Relaxed surfaces of Al2NiGeO6 (R3)

Miller indices refer to the conventional cell with roughly a = 4.9 Å, c = 13.1 Å. A slab's termination, or an adsorbate's site, needn't be the most stable one. Unless it was free, the lattice is the bulk crystal's, which may come from another functional.

A (0001) slab (6 Al, 3 Ge, 3 Ni and 18 O atoms, net moment 6 μB), relaxed in r2SCAN with the first 12 atoms held:
30
Lattice="4.8658 0 0 -2.4329 4.2139 0 0 0 26.6365" pbc="T T F"
Al 0 0 10.896
Al 0 2.809 11.365
O 3.32 0.035 12.186
O 0.803 1.322 12.186
O 3.176 2.857 12.186
Ge 2.433 1.405 13.092
Ni 0 0 13.608
O 1.813 0.115 14.435
O 3.86 1.513 14.435
O 1.626 2.586 14.435
Al 0 2.809 15.271
Al 2.433 1.405 15.74
Al 0 0 7.736
O 0.82 1.488 7.772
O -1.555 2.76 7.772
O 0.734 4.181 7.772
Ge 0 2.809 8.712
Ni 2.433 1.405 9.029
O -0.634 1.5 10.022
O 1.451 2.914 10.022
O -0.817 4.013 10.022
O 0.765 1.424 16.573
O -1.582 2.84 16.573
O 0.817 4.164 16.573
Ge 0 0 17.655
Ni 0 2.809 17.886
O 1.475 0.02 18.802
O 4.111 1.267 18.802
O 1.713 2.927 18.802
Al 2.433 1.405 18.904

A (01-12) slab (6 Al, 3 Ge, 3 Ni and 18 O atoms, net moment 6 μB), relaxed in r2SCAN with the first 10 atoms held:
30
Lattice="4.8658 0 0 0 5.1994 0 0 0 23.3252" pbc="T T F"
O 3.236 1.205 10.536
O 4.059 3.78 10.686
Ge 0 2.012 10.955
Al 2.433 4.604 10.951
O 0.887 0.509 11.619
O 1.427 3.2 11.59
Ni 2.433 1.687 12.416
Al 0 4.24 12.386
O 4.246 2.445 12.766
O 3.176 4.957 12.789
O 0.793 3.355 6.978
O 1.585 0.78 7.081
Al 0.107 1.718 7.52
Ge 2.229 4.29 7.49
O 3.843 0.288 7.917
O 3.323 2.791 7.968
Al 2.466 1.32 8.832
Ni 4.798 3.976 8.846
O 0.764 2.029 9.233
O 1.794 4.724 9.229
O 0.793 4.158 14.037
O 1.611 1.512 14.129
Al 0.003 2.35 14.567
Ge 2.424 4.927 14.564
O 3.859 0.94 15.213
O 3.328 3.428 15.202
Al 2.289 1.96 15.796
Ni 0.079 4.579 15.956
O 1.79 0.23 16.248
O 0.784 2.775 16.218

A (10-14) slab (8 Al, 4 Ge, 4 Ni and 24 O atoms, net moment 7.8 μB), relaxed in r2SCAN with the first 18 atoms held:
40
Lattice="4.8658 0 0 0 7.1211 0 0 0 24.2428" pbc="T T F"
O 1.813 2.84 10.345
O 3.176 6.415 10.434
Ge 2.433 0.997 10.612
Al 2.433 4.553 10.618
Ni 0 2.422 11.068
Al 0 5.949 11.111
O 0.803 0.506 11.377
O 4.059 4.215 11.415
O 1.427 5.062 12.075
O 3.32 1.522 12.168
O 4.246 6.165 12.934
O 0.743 2.619 13.023
Al 0 0.756 13.207
Ge 0 4.322 13.201
Al 2.433 2.153 13.7
Ni 2.433 5.747 13.657
O 1.626 0.418 14.004
O 3.236 3.831 13.966
O 3.609 2.019 7.084
O 1.055 3.576 7.557
O 4.313 6.366 7.588
Al 4.658 1.011 7.997
Ge 0.013 4.76 8.197
Al 2.463 2.61 8.273
Ni 2.493 6.256 8.463
O 1.523 0.924 8.559
O 3.261 4.312 8.796
O 3.827 1.619 9.537
O 0.944 5.405 9.608
O 3.859 1.285 14.68
O 0.913 4.855 14.706
O 1.842 2.301 15.643
Ge 2.277 0.429 15.715
O 3.26 6.029 15.732
Al 2.446 4.083 15.988
Ni 4.858 2.062 16.262
Al 0.108 5.357 16.377
O 0.743 0.116 16.562
O 4.062 3.744 16.552
O 1.46 4.709 17.247

A (2-1-16) slab (14 Al, 7 Ge, 7 Ni and 42 O atoms, net moment 14 μB), relaxed in r2SCAN with the first 30 atoms held:
70
Lattice="7.1211 0 0 -3.3248 7.7443 0 0 0 24.41" pbc="T T F"
O 5.318 3.759 10.243
O 6.415 1.316 10.284
O 4.303 6.395 10.339
Ni -0.902 7.256 10.316
Al 2.624 7.241 10.357
Ge 0.997 1.957 10.7
Al 4.553 1.955 10.706
O 2.84 2.63 10.655
O 1.737 5.574 10.788
O 4.215 0.156 10.913
O 1.522 0.601 11.87
Ni 2.422 4.097 11.943
O -0.706 5.902 11.91
O 0.506 3.237 11.966
Al -1.172 4.083 11.984
Al -2.568 6.54 12.333
Ge 0.997 6.543 12.326
O 2.84 7.216 12.282
O 5.062 2.416 12.415
O 4.215 4.742 12.54
O 2.619 2.743 13.537
O 1.522 5.187 13.497
O 3.831 0.078 13.593
Al 2.153 0.924 13.611
Ni 5.747 0.939 13.569
O -0.956 4.058 13.909
Al 0.756 3.382 13.959
Ge 4.322 3.384 13.953
O -2.059 7.001 14.042
O 0.418 1.583 14.167
O 0.191 7.547 6.718
O 1.978 2.127 6.99
Ni 2.939 5.787 7.131
O -2.331 6.718 7.125
O 6.366 1.22 7.169
O 1.093 5.129 7.196
Al -0.551 5.917 7.197
Al 1.021 0.758 7.399
Ge 4.786 0.521 7.612
O -1.577 4.347 7.56
Al 2.538 2.62 8.564
Ni -0.912 2.749 8.561
O 3.115 4.488 8.641
O 2.128 6.937 8.648
O 4.276 1.848 8.704
Al 1.227 5.095 9.041
Ge 4.831 5.053 9.098
O -0.491 5.894 9.066
O 1.643 0.946 9.186
O 0.86 3.317 9.286
O 4.857 2.092 15.14
Al 2.203 5.566 15.063
O 3.827 4.713 15.221
Ni -1.403 5.58 15.202
O 2.599 7.33 15.198
Al 4.136 0.228 15.63
O 2.367 0.867 15.615
O 1.41 3.853 15.6
Ge 0.512 0.297 15.737
O 0.443 6.161 15.81
O -2.389 6.527 16.748
O 0.002 1.521 16.921
Ge 0.692 4.745 16.947
Al 5.492 2.288 16.97
Al 3.919 4.959 17.115
Ni 2.786 1.94 17.163
O 4.411 0.844 17.282
O -0.881 4.123 17.259
O 4.03 3.283 17.602
O 2.218 5.33 17.57

A (01-15) slab (10 Al, 5 Ge, 5 Ni and 30 O atoms, net moment 10 μB), relaxed in r2SCAN with the first 20 atoms held:
50
Lattice="4.8658 0 0 2.4329 8.2744 0 0 0 24.9442" pbc="T T F"
O 1.813 3.025 10.349
O 3.32 6.466 10.711
Al 2.433 4.81 10.775
Ge 2.433 8.108 10.755
O 4.059 1.547 11.27
O 5.609 5.285 11.446
O 1.427 0.635 11.838
Al 2.433 2.178 11.862
Ni 4.866 7.188 11.936
O 3.236 3.982 12.258
O 6.679 7.723 12.577
O 0.887 2.889 12.939
Al 4.866 1.234 13.003
Ge 4.866 4.531 12.983
O 4.059 6.244 13.498
O 3.176 1.709 13.674
O 6.293 5.333 14.066
Al 2.433 6.876 14.09
Ni 2.433 3.612 14.164
O 0.803 0.405 14.486
O 2.851 4.383 6.964
O 6.459 7.95 7.325
Ni 2.465 6.142 7.481
Al 4.752 1.193 7.771
O 5.621 2.703 7.776
O 4.208 6.695 8.129
O 3.172 1.756 8.397
Ge 2.308 3.47 8.356
Al 4.988 8.239 8.513
O 1.571 5.167 9.041
O 0.806 0.6 9.255
Al 4.794 5.745 9.543
O 3.825 4.222 9.602
Ni 4.869 2.587 9.771
O 5.697 7.569 10.051
O 4.28 4.087 14.823
Ge 2.377 0.785 15.149
O 5.757 7.556 15.144
Al 4.837 5.973 15.202
O 1.922 2.768 15.763
O 3.176 6.306 15.871
Al 5.241 3.499 16.184
O 5.573 5.18 16.714
O 2.247 0.799 17.047
O 4.555 2.205 17.114
Al 2.847 2.481 17.299
Ge 2.336 5.675 17.345
Ni 0.347 0.331 17.509
O 2.791 4.089 17.96
O 2.359 7.024 18.386

A (2-1-13) slab (10 Al, 5 Ge, 5 Ni and 30 O atoms, net moment 10 μB), relaxed in r2SCAN with the first 15 atoms held:
50
Lattice="5.1994 0 0 2.2768 8.1144 0 0 0 24.3606" pbc="T T F"
O 4.311 3.131 10.331
O 5.063 5.96 10.258
Ni 1.041 2.626 10.992
Ge 6.565 5.452 11.243
O 3.134 4.844 11.837
O 4.076 7.841 12.011
Al 3.594 0.45 12.082
O 2.554 2.082 12.174
Al 3.959 3.266 12.31
O 5.758 4.17 12.332
O 5.063 1.583 12.385
O 6.588 6.869 12.458
Ni 3.318 6.363 13.118
Ge 1.366 1.076 13.369
O 3.134 0.467 13.963
Ge 4.406 5.896 7.189
O 6.104 5.442 7.528
O 4.771 0.426 7.787
O 5.522 2.739 7.888
Al 1.254 1.104 8.024
O 2.692 2.243 8.026
Al 1.689 3.886 8.15
O 3.411 4.768 8.14
O 4.366 7.511 8.09
Ni 6.315 7.071 8.824
Ge 4.211 1.804 8.932
O 0.928 1.087 9.794
O 1.789 4.111 9.933
Al 3.599 4.824 9.994
O 2.572 6.467 10.055
O 3.493 0.442 10.174
Al 4 7.644 10.22
O 4.097 3.418 14.187
Al 5.834 4.214 14.177
O 4.82 5.794 14.306
Al 6.228 6.981 14.406
O 2.827 7.911 14.406
O 1.44 2.515 14.542
O 2.116 5.287 14.467
Ni 3.242 1.919 15.414
Ge 3.541 4.76 15.536
O 5.36 4.224 16.236
O 6.421 7.17 16.2
Al 2.835 7.956 16.249
O 4.777 1.525 16.363
Al 1.015 2.599 16.378
O 2.728 3.439 16.512
O 1.836 1.011 16.723
O 3.607 6.227 16.683
Ni 5.441 5.958 17.086

A (11-26) slab (14 Al, 7 Ge, 7 Ni and 42 O atoms, net moment 14 μB), relaxed in r2SCAN with the first 30 atoms held:
70
Lattice="7.1211 0 0 -3.3248 7.7443 0 0 0 26.273" pbc="T T F"
O 5.246 2.2 11.109
O 2.936 7.465 11.15
O 4.034 4.751 11.205
Ge -1.384 3.991 11.286
Al 2.171 3.989 11.28
O 1.833 0.669 11.612
Al 3.567 1.531 11.629
Ni 0.041 1.546 11.67
O 0.458 3.496 11.745
O -0.645 5.713 11.87
O 1.921 5.358 12.736
O 4.034 0.165 12.832
O 2.936 2.879 12.776
Al -1.154 7.148 12.907
Ge 2.412 7.15 12.913
O -1.492 3.828 13.239
Al 0.242 4.69 13.255
Ni 3.837 4.705 13.296
O 4.254 6.655 13.372
O 6.476 1.127 13.497
O 1.921 0.772 14.363
O -0.389 6.038 14.403
Ge 2.412 2.564 14.539
Al 5.967 2.562 14.533
O 0.709 3.324 14.459
Al 0.242 0.104 14.882
Ni 3.837 0.119 14.923
O 2.304 6.986 14.865
O 4.254 2.069 14.998
O 3.152 4.285 15.123
O -1.071 4.073 6.982
O 1.567 3.664 7.842
O 0.178 6.185 8.016
Al -1.481 5.33 8.068
Al -0.361 3.03 8.19
Ge 1.783 5.418 8.204
Ni 3.524 3.054 8.326
O 5.163 2.073 8.358
O 3.811 4.978 8.399
O 2.61 7.061 8.595
O 0.297 1.574 9.324
O -1.886 6.838 9.403
Al 5.451 0.795 9.513
O -0.851 4.301 9.564
Ge 1.881 0.841 9.785
O 3.711 0.359 10.046
Al 3.555 6.127 9.955
O 1.828 5.257 10.063
Ni 0.008 6.15 10.05
O 2.681 2.552 10.181
O -1.351 3.942 15.947
O -0.337 1.483 15.973
O -2.658 6.546 16.096
Ge -0.956 5.737 16.192
Al 2.651 5.671 16.226
Ni 0.546 3.367 16.509
O -0.295 7.536 16.629
O 2.316 2.431 16.696
Al 4.087 3.333 16.675
O 0.916 5.272 16.684
Ge 6.139 1.064 17.629
O 3.455 4.728 17.589
O 2.284 7.104 17.732
Al 2.32 1.019 17.849
O 4.934 2.24 17.859
O -1.039 5.65 18.065
Al 0.481 6.699 18.093
Ni 4.287 6.355 18.188
O 0.602 0.806 18.383
O 3.285 0.288 19.079

A (10-17) slab (12 Al, 6 Ge, 6 Ni and 36 O atoms, net moment 12 μB), relaxed in r2SCAN with the first 24 atoms held:
60
Lattice="4.8658 0 0 -2.4329 10.7619 0 0 0 25.0297" pbc="T T F"
Ge 2.433 1.21 10.745
Ni 0 2.703 10.845
O -0.807 4.526 10.751
O 0.743 10.276 10.982
O 1.427 5.507 11.187
O 0.803 0.917 11.606
Al 0 8.512 11.609
O -0.62 6.784 11.755
Al 2.433 9.986 11.752
O 3.32 2.093 12.129
Ge 0 5.06 12.458
O 1.626 8.376 12.464
Ni 2.433 6.553 12.558
O 0.743 3.364 12.695
O -1.006 9.357 12.9
Al 0 1.6 13.322
O 3.236 4.767 13.319
Al 2.433 3.074 13.465
O 1.813 10.634 13.469
O 0.887 5.943 13.842
O 1.626 1.464 14.177
Ge 2.433 8.91 14.171
Ni 0 10.403 14.271
O 3.176 7.214 14.408
O 3.506 1.129 7.093
Ge 0.056 4.053 7.543
O 0.875 2.463 7.572
Al -0.032 0.796 8.15
Al 2.55 2.103 8.181
O 3.269 3.846 8.222
O 2 9.503 8.229
O 0.892 5.132 8.749
O 1.621 0.542 8.967
O 3.265 6.558 9.141
Ni 0.178 9.662 9.097
Ge 2.454 8.107 9.25
O 3.886 1.554 9.561
Al 2.411 4.587 9.802
O 0.778 7.824 9.835
O 1.808 2.86 10.048
Al -0.007 6.099 10.048
O -1.477 9.035 10.455
O 3.849 2.459 14.643
Al 2.438 5.518 15.031
O 0.813 8.689 15.055
O 1.811 3.698 15.286
Al -0.026 6.839 15.496
O -1.529 9.909 15.485
Ge 2.271 1.948 15.802
O -0.871 5.243 15.867
Ni -0.029 3.609 15.962
O 3.205 0.492 16.309
O 1.514 6.329 16.329
O 0.751 1.813 16.745
Al 0.054 9.371 16.802
Al 0.082 0.041 16.888
O -0.669 7.765 16.965
Ni 2.383 7.574 17.388
O 1.684 9.317 17.576
O -0.973 10.351 17.985
